Relaxed structures: In on InAs(001)

The contact is strained to fit the semiconductor's face, in one or more orientations, and the learned potential PET-MAD chose the terminations. DFT then relaxed each cell, with the semiconductor's middle held.

A periodic cell with two interfaces (As12In32), relaxed in r2SCAN:
44
Lattice="4.319 4.319 0 -4.319 4.319 0 1.3101 2.1521 32.6537" pbc="T T T"
In -2.159 6.478 0.763
In 2.159 6.478 0.763
As -2.16 4.319 2.291
As 2.16 4.319 2.291
In 0 4.319 3.817
In 0 8.638 3.817
As 0 2.16 5.344
As 0 6.478 5.344
In 2.151 6.519 6.929
In -2.163 6.587 6.923
In -2.549 4.403 9.031
In 1.734 4.396 9.113
In -0.373 2.229 9.474
In -0.389 6.61 9.486
In -0.517 4.421 11.541
In 3.967 4.441 11.617
In 1.786 6.517 11.803
In 1.786 2.329 11.856
In 1.268 4.455 14.303
In 1.312 8.416 14.37
In -1.094 6.446 15.006
In 3.648 6.413 15.015
In -0.867 4.274 17.088
In 3.434 4.274 17.109
In 1.283 6.439 17.064
In 1.294 2.116 17.424
In 1.284 4.468 19.316
In 1.277 8.398 19.308
In -0.895 4.304 21.177
In 3.439 4.311 21.184
As -0.864 6.466 22.723
As 3.495 6.469 22.728
In 1.315 6.466 24.244
In 1.318 2.149 24.287
As 1.31 4.319 25.791
As 1.31 8.617 25.79
In -0.849 4.312 27.309
In 3.47 4.312 27.309
As -0.849 6.471 28.836
As 3.47 6.471 28.836
In 1.31 2.152 30.363
In 1.31 6.471 30.363
As 1.31 4.312 31.89
As 1.31 8.63 31.89

A periodic cell with two interfaces (As35In86), relaxed in r2SCAN:
121
Lattice="4.319 8.6379 0 -8.6379 4.319 0 -2.6334 6.2477 36.7496" pbc="T T T"
In -2.159 2.159 0.763
In -6.478 6.478 0.763
In -2.159 6.478 0.763
In 2.159 6.478 0.763
In -2.16 10.797 0.763
As -6.478 4.319 2.291
As -2.16 4.319 2.291
As -6.478 8.638 2.291
As -2.16 8.638 2.291
As 2.159 8.638 2.291
In -4.319 4.319 3.818
In 0 4.319 3.818
In -4.319 8.638 3.818
In 0 8.638 3.818
In -4.319 12.957 3.818
As 0 2.159 5.344
As -4.319 6.478 5.344
As 0 6.478 5.344
As -4.319 10.797 5.344
As 0 10.797 5.344
In -2.153 2.125 6.876
In -6.482 6.498 6.858
In -2.186 6.524 6.868
In 2.157 6.53 6.867
In -2.136 10.788 6.87
As -2.177 4.323 8.333
As -2.204 12.973 8.428
As 2.174 8.639 8.507
As -6.487 8.657 8.453
As -2.11 8.661 8.463
In -4.311 4.243 9.921
In -0.086 5.064 9.86
In -4.282 9.262 9.899
In 0.019 8.034 10.001
In -4.311 12.22 9.983
In -6.775 6.568 10.617
In -1.131 2.206 11.013
In -3.78 6.674 11.491
In 0.159 10.676 11.792
In -1.413 5.07 12.617
In -4.735 9.426 12.815
In -3.756 12.815 12.867
In -0.036 7.887 13.061
In -6.081 6.442 13.707
In 2.372 10.393 14.009
In -2.023 10.453 13.988
In -4.08 4.158 14.182
In -7.505 9.11 14.159
In -2.982 7.417 14.424
In -5.972 11.697 14.649
In -1.513 4.889 15.915
In -3.911 14.372 15.92
In -0.03 8.605 16.104
In -4.001 10.157 16.521
In -1.744 12.345 16.502
In -5.679 7.487 16.646
In 1.14 11.244 17.055
In -7.368 10.076 17.174
In -2.515 7.506 17.465
In -5.842 12.864 17.775
In -8.844 7.398 18.436
In -4.518 5.427 18.622
In -1.695 10.334 18.81
In -0.984 5.793 19.541
In -4.943 10.539 19.64
In -3.224 13.304 19.71
In 0.654 8.415 19.895
In -6.237 7.745 20.139
In 1.171 11.786 20.155
In -3.105 8.103 20.619
In -4.848 15.337 21.656
In -4.797 5.507 21.814
In -7.21 10.232 21.835
In -2.102 11.258 21.763
In -5.159 12.351 22.248
In -1.483 6.237 22.54
In 0.773 9.564 22.673
In -6.804 7.695 23.334
In 1.526 12.395 23.397
In -2.307 8.936 23.566
In -2.845 13.403 23.936
In -9.023 8.392 25.172
In -4.681 8.41 25.153
In -5.52 12.705 25.294
In 0.111 8.429 25.379
In -0.47 12.69 25.415
As -4.743 6.3 26.821
As -9.088 10.542 26.767
As -4.841 10.552 26.752
As -4.839 14.874 26.775
As -0.481 10.531 26.916
In -2.601 6.278 28.343
In -6.952 10.509 28.347
In -2.701 10.573 28.335
In -2.638 14.864 28.297
In -6.936 14.919 28.409
As -6.958 8.365 29.88
As -2.637 8.423 29.883
As -6.95 12.701 29.873
As -2.637 12.728 29.869
As 1.695 12.768 29.897
In -4.793 8.407 31.405
In -9.112 12.726 31.405
In -4.793 12.726 31.405
In -0.474 12.726 31.405
In -4.793 17.045 31.405
As -9.112 10.567 32.932
As -4.793 10.567 32.932
As -0.474 10.567 32.932
As -4.793 14.886 32.932
As -0.474 14.886 32.932
In -2.633 6.248 34.459
In -6.952 10.567 34.459
In -2.633 10.567 34.459
In -6.952 14.886 34.459
In -2.633 14.886 34.459
As -6.952 8.407 35.986
As -2.633 8.407 35.986
As -6.952 12.726 35.986
As -2.633 12.726 35.986
As -6.952 17.045 35.986

A periodic cell with two interfaces (As35In91), relaxed in r2SCAN:
126
Lattice="4.319 8.6379 0 -8.6379 4.319 0 2.3492 -0.0869 38.5544" pbc="T T T"
In -2.16 2.159 0.763
In -6.478 6.478 0.763
In -2.159 6.478 0.763
In 2.159 6.478 0.763
In -2.16 10.797 0.763
As -6.478 4.319 2.291
As -2.159 4.319 2.291
As 2.16 4.319 2.291
As -2.16 8.638 2.291
As 2.159 8.638 2.291
In -4.319 4.319 3.817
In 0 4.319 3.817
In -4.319 8.638 3.817
In 0 8.638 3.817
In 4.319 8.638 3.817
As 0 2.159 5.344
As -4.319 6.478 5.344
As 0 6.478 5.344
As -4.319 10.797 5.344
As 0 10.797 5.344
In -2.149 2.122 6.86
In -6.484 6.464 6.867
In -2.167 6.489 6.866
In 2.139 6.5 6.857
In -2.143 10.807 6.851
As -6.444 4.328 8.441
As -2.147 4.299 8.359
As 2.144 4.327 8.411
As 2.134 8.631 8.436
As -2.135 8.664 8.39
In 4.306 7.808 9.826
In -0.027 4.674 9.907
In -4.3 9.135 9.853
In -4.23 4.241 10.005
In -0.023 8.726 10.035
In -6.957 6.229 10.928
In -1.152 6.674 11.846
In -1.358 1.304 11.879
In -4.086 6.527 11.901
In -0.02 10.847 12.129
In 1.932 6.977 12.213
In -2.789 12.117 12.538
In 0.232 3.98 12.823
In -4.282 9.481 12.759
In -2.278 3.323 14.51
In -4.969 4.745 14.485
In 1.039 9.019 14.546
In 0.854 1.662 14.714
In -0.43 6.345 14.847
In -3.378 7.441 14.792
In 2.3 4.657 15.138
In 3.808 7.436 15.063
In -1.804 10.253 15.067
In -1.26 1.242 17.168
In -2.397 5.398 17.159
In -5.359 6.815 17.231
In -4.022 2.706 17.325
In -6.894 4.128 17.469
In 0.38 3.936 17.64
In 1.651 7.025 17.631
In -1.159 8.486 17.758
In -4.056 9.886 17.785
In -3.447 7.214 19.748
In -1.956 3.251 20.017
In 0.866 1.623 20.105
In -5.049 4.303 20.095
In 2.321 4.57 20.148
In -0.476 6.086 20.222
In 3.818 7.449 20.291
In 0.933 9.024 20.273
In -2.03 10.051 20.532
In -2.779 5.501 22.427
In -5.495 6.928 22.367
In -1.21 1.285 22.689
In 1.56 7.039 22.73
In 0.184 4.107 22.889
In -4.189 9.776 22.868
In 0.176 11.33 22.859
In -7.043 4.296 23.14
In -1.286 8.434 23.139
In -2.012 10.672 25.065
In 2.263 2.244 25.192
In -1.981 3.247 25.17
In 2.307 5.269 25.181
In -1.908 6.318 25.177
In 2.419 8.554 25.5
In -4.128 6.405 27.031
In 4.465 6.415 27.015
In 0.188 10.73 26.981
In 0.086 2.086 27.075
In 0.263 6.355 27.08
As -4.132 4.238 28.601
As -4.132 8.568 28.603
As 0.198 8.564 28.586
As 4.498 8.554 28.631
As 0.176 4.222 28.678
In -1.973 8.559 30.139
In -6.276 4.232 30.153
In -2.001 4.242 30.174
In 2.368 4.227 30.168
In 2.336 8.555 30.165
As -1.974 2.075 31.693
As 2.352 2.067 31.691
As -1.972 6.407 31.688
As 2.347 6.392 31.69
As -1.968 10.711 31.684
In 0.19 2.073 33.21
In -4.129 6.391 33.21
In 0.19 6.391 33.21
In 4.509 6.391 33.21
In 0.19 10.71 33.21
As -4.129 4.232 34.737
As 0.19 4.232 34.737
As -4.129 8.551 34.737
As 0.19 8.551 34.737
As 4.509 8.551 34.737
In -6.289 4.232 36.264
In -1.97 4.232 36.264
In 2.349 4.232 36.264
In -1.97 8.551 36.264
In 2.349 8.551 36.264
As -1.97 2.073 37.791
As 2.349 2.073 37.791
As -1.97 6.391 37.791
As 2.349 6.391 37.791
As -1.97 10.71 37.791

A periodic cell with two interfaces (As19In49), relaxed in r2SCAN:
68
Lattice="4.319 4.319 0 -8.6379 4.319 0 2.3484 -3.2239 34.2283" pbc="T T T"
In -2.159 2.159 0.763
In 2.16 2.159 0.763
In -2.159 6.478 0.763
As -6.478 4.319 2.29
As -2.16 4.319 2.29
As 2.159 4.319 2.29
In 0 0 3.817
In -4.319 4.319 3.817
In 0 4.319 3.817
As -4.319 2.159 5.344
As 0 2.159 5.344
As -4.319 6.478 5.344
In 2.176 2.286 6.931
In -2.162 6.411 6.912
In -2.142 2.248 7.013
As -6.292 4.333 8.36
In 0.232 4.343 8.363
In -3.406 4.357 8.7
In 3.679 4.091 8.804
In -1.209 2.177 10.427
In -1.114 5.705 10.697
In -4.117 6.495 11.027
In -6.328 4.304 11.108
In 1.677 3.367 11.234
In -3.434 3.595 11.781
In 0.477 1.181 13.052
In -2.533 1.013 13.529
In -1.155 4.801 13.56
In 3.671 2.509 13.883
In -4.183 3.759 14.766
In -1.017 2.759 15.653
In 1.761 0.775 15.764
In -2.483 6.305 15.915
In 2.924 4.012 16.357
In -3.9 1.346 16.772
In -2.671 4.075 17.957
In 0.554 2.534 18.276
In 3.117 0.517 18.37
In 0.414 -1.244 18.551
In -1.839 0.787 19.441
In -4.833 1.722 19.632
In -1.721 3.485 20.749
In 2.394 2.478 20.787
In 2.12 -0.509 20.988
In -4.002 3.285 22.579
In 0.002 -1.059 22.848
In 0.366 3.235 22.761
As -4.107 1.14 24.216
As 4.502 1.042 24.284
As 0.152 1.111 24.355
In 2.352 1.064 25.843
In -1.952 5.413 25.783
In -2.018 1.12 25.858
As 2.351 -1.092 27.357
As 2.344 3.25 27.351
As -1.971 3.281 27.363
In 0.189 -1.064 28.884
In -4.13 3.255 28.884
In 0.189 3.255 28.884
As -4.13 1.095 30.411
As 0.189 1.095 30.411
As 4.508 1.095 30.411
In -1.971 1.095 31.938
In 2.348 1.095 31.938
In -1.971 5.414 31.938
As 2.348 -1.064 33.465
As -1.971 3.255 33.465
As 2.348 3.255 33.465
